Relaxed point defects in LaYO3 (Cm)

Each is one defect in a periodic cell, named by the atoms that it adds and removes. Nearby atoms may have rearranged, and its site needn't be the most stable one. Unless it was free, the lattice is the bulk crystal's, which may come from another functional.

One interstitial K atom (KLa15O45Y15, charge +1), loosely relaxed in r2SCAN:
76
Lattice="-5.5916 1.8066 -8.7379 1.6756 -7.2264 -8.7978 -7.2672 -9.033 0.0599" pbc="T T T"
Y -4.759 -5.334 -15.873
O -9.871 -14.321 -15.108
O -9.795 -10.849 -15.07
O -4.925 -7.054 -14.517
O -7.038 -9.031 -14.313
La -10.103 -12.627 -13.221
La -10.119 -9.041 -13.19
La -2.686 -7.197 -13.249
Y -6.578 -10.849 -12.999
Y -6.663 -7.195 -13.038
O -9.042 -10.842 -12.19
O -8.987 -7.298 -12.189
O -1.751 -5.327 -12.233
O -4.654 -3.629 -11.761
O -4.569 -10.858 -11.692
O -4.606 -7.259 -11.722
O -6.863 -12.604 -11.308
O -6.852 -9.098 -11.31
O -6.901 -5.468 -11.322
Y -4.834 -12.632 -10.386
Y -4.817 -9.04 -10.402
Y -4.913 -5.468 -10.434
Y -4.882 -1.877 -10.417
La -8.1 -10.847 -10.014
La -8.034 -7.273 -9.971
La -0.832 -5.387 -10.024
La -8.013 -3.623 -9.972
La -0.792 -9.007 -9.931
O -10.287 -7.137 -9.155
O -3.089 -5.485 -9.213
O -3.096 -1.789 -9.158
O -3.006 -9.087 -9.11
O -5.52 -3.66 -8.96
O -5.618 -14.369 -8.792
O -5.616 -10.896 -8.767
O -5.598 -7.433 -8.814
O -5.587 0.278 -8.732
O -0.901 -7.176 -8.453
O -8.182 -12.677 -8.42
O -8.167 -9.021 -8.411
O -8.057 -5.438 -8.448
O -8.045 -1.821 -8.403
La -10.632 -8.889 -7.676
La -3.468 -3.744 -7.741
La -2.981 -10.859 -7.553
La -3.086 -7.253 -7.57
La -10.243 -5.385 -7.524
Y -6.272 -12.677 -7.215
Y -6.26 -9.043 -7.208
K -8.818 -10.868 -6.812
Y -6.639 -5.516 -6.813
Y -6.619 -1.746 -6.783
O -4.407 -5.505 -6.36
O -4.373 -1.758 -6.382
O -4.212 -9.108 -6.327
O 0.6 -5.328 -5.874
O -6.595 -10.876 -5.785
O -6.615 -7.426 -5.739
O -6.529 -3.634 -5.692
O -8.738 -5.437 -5.532
O -1.875 -7.219 -5.449
O -9.263 -9.023 -5.205
O -2.018 -3.626 -5.248
La -4.42 -7.268 -4.435
Y -1.137 -5.421 -4.368
La -4.353 -3.615 -4.43
Y -8.352 -7.262 -4.238
Y -1.105 -1.793 -4.077
O -3.426 -5.467 -3.394
O -3.452 -1.776 -3.312
O -6.319 -10.821 -2.873
O -6.292 -7.205 -2.917
O -1.304 -3.554 -2.488
O -1.304 0.016 -2.513
Y -6.573 -8.957 -1.563
O -4.654 -5.409 -0.355

One interstitial K atom (KLa15O45Y15, charge -1), loosely relaxed in r2SCAN:
76
Lattice="-5.5916 1.8066 -8.7379 1.6756 -7.2264 -8.7978 -7.2672 -9.033 0.0599" pbc="T T T"
Y -4.718 -5.448 -15.918
Y -5.312 -9.075 -15.18
O -9.87 -14.492 -15.072
O -9.869 -10.783 -15.136
O -5.05 -7.081 -14.441
O -7.568 -12.662 -14.073
O -7.236 -9.07 -14.125
La -10.075 -12.686 -13.291
La -10.068 -8.996 -13.313
La -2.752 -7.244 -13.199
Y -6.728 -10.965 -12.859
Y -6.745 -7.1 -12.91
O -1.79 -5.44 -12.151
O -8.997 -7.203 -12.144
O -9.31 -10.837 -11.936
O -4.618 -10.849 -11.652
O -4.627 -7.334 -11.682
O -4.587 -3.894 -11.747
O -6.923 -12.588 -11.221
O -6.938 -9.114 -11.205
O -6.896 -5.513 -11.209
Y -4.322 -1.78 -11.171
Y -4.906 -12.63 -10.263
Y -4.884 -9.069 -10.327
Y -4.845 -5.535 -10.303
La -0.813 -5.381 -9.991
La -8.111 -10.839 -9.862
La -8.112 -7.267 -9.924
La -7.958 -3.678 -9.921
O -2.963 -9.044 -9.188
O -3.094 -1.822 -9.175
O -10.284 -7.224 -9.058
O -2.995 -5.42 -9.081
O -5.555 -14.345 -8.788
O -5.527 -10.759 -8.756
O -5.678 0.56 -8.83
O -5.602 -7.36 -8.749
O -5.689 -4.241 -8.718
K -5.517 -1.838 -8.686
O -0.908 -7.208 -8.476
O -8.2 -5.464 -8.351
O -8.141 -12.633 -8.319
O -8.184 -9.031 -8.34
O -8.047 -1.815 -8.281
La -3.12 -10.831 -7.668
La -10.349 -8.999 -7.474
La -3.015 -7.238 -7.526
La -10.366 -5.395 -7.515
La -3.064 -3.659 -7.511
Y -6.336 -8.97 -7.144
Y -6.412 -5.484 -7.046
Y -6.501 -12.626 -6.822
O -4.22 -9.026 -6.354
O -4.285 -5.438 -6.25
O -4.584 -1.86 -6.238
O -6.688 -10.644 -5.854
O 0.573 -5.541 -5.913
O -6.662 -7.293 -5.739
O -6.742 -3.838 -5.578
O -1.813 -3.581 -5.479
O -1.922 -7.192 -5.361
O -9.246 -9.041 -5.347
La -4.42 -7.19 -4.401
La -4.453 -3.642 -4.385
Y -0.995 -5.348 -4.305
Y -0.991 -1.806 -4.317
Y -8.403 -7.269 -4.244
O -3.309 -5.373 -3.355
O -3.359 -1.859 -3.385
O -6.219 -10.512 -3.008
O -6.281 -7.073 -2.901
O -1.304 0.092 -2.56
O -0.993 -3.591 -2.486
Y -6.544 -8.896 -1.551
La -2.374 -1.764 -1.227
O -4.636 -5.392 -0.399

One interstitial K atom (KLa15O45Y15, atomic moments summing to 0.5 μB), loosely relaxed in r2SCAN:
76
Lattice="-5.5916 1.8066 -8.7379 1.6756 -7.2264 -8.7978 -7.2672 -9.033 0.0599" pbc="T T T"
Y -4.763 -5.346 -15.873
O -9.866 -14.329 -15.121
O -9.814 -10.841 -15.096
O -4.922 -7.054 -14.504
O -7.011 -9.036 -14.319
La -10.167 -12.601 -13.201
La -10.181 -9.085 -13.167
La -2.662 -7.174 -13.238
Y -6.577 -10.85 -12.986
Y -6.664 -7.209 -13.024
O -8.922 -10.85 -12.219
O -8.98 -7.318 -12.183
O -1.725 -5.315 -12.227
O -4.677 -3.829 -11.769
O -4.552 -10.862 -11.687
O -4.589 -7.292 -11.717
O -6.843 -12.609 -11.289
O -6.833 -9.089 -11.298
O -6.933 -5.515 -11.296
Y -4.814 -1.919 -10.604
Y -4.827 -12.621 -10.362
Y -4.806 -9.056 -10.393
Y -4.944 -5.542 -10.393
La -8.085 -10.845 -10.019
La -8.062 -7.278 -9.971
La -0.845 -5.373 -10.018
La -7.99 -3.626 -9.962
La -0.768 -9.008 -9.935
O -3.095 -5.494 -9.206
O -3.111 -1.79 -9.222
O -2.986 -9.085 -9.112
O -10.299 -7.105 -9.147
O -5.525 -3.682 -8.986
O -5.626 -14.336 -8.777
O -5.611 -10.884 -8.763
O -5.594 -7.439 -8.816
O -5.613 0.342 -8.718
O -0.908 -7.175 -8.457
O -8.198 -12.658 -8.418
O -8.182 -9.024 -8.408
O -8.054 -5.441 -8.434
O -8.041 -1.817 -8.397
La -3.511 -3.729 -7.778
La -10.678 -8.893 -7.718
La -3.078 -7.253 -7.562
La -2.98 -10.855 -7.537
La -10.241 -5.378 -7.495
Y -6.308 -12.669 -7.184
Y -6.269 -9.036 -7.205
K -8.872 -10.857 -6.813
Y -6.641 -5.515 -6.795
Y -6.622 -1.741 -6.771
O -4.401 -5.503 -6.366
O -4.376 -1.747 -6.397
O -4.213 -9.108 -6.342
O 0.562 -5.362 -5.907
O -6.642 -10.819 -5.81
O -6.606 -7.422 -5.727
O -6.509 -3.63 -5.687
O -8.704 -5.43 -5.535
O -1.887 -7.236 -5.437
O -2.016 -3.627 -5.259
O -9.258 -9.012 -5.201
La -4.403 -7.294 -4.424
Y -1.117 -5.418 -4.372
La -4.333 -3.616 -4.431
Y -8.355 -7.25 -4.226
Y -1.064 -1.797 -4.085
O -3.415 -5.47 -3.389
O -3.432 -1.779 -3.315
O -6.279 -7.176 -2.91
O -6.332 -10.685 -2.839
O -1.278 -3.57 -2.504
O -1.325 0.047 -2.505
Y -6.598 -8.902 -1.541
O -4.636 -5.406 -0.346
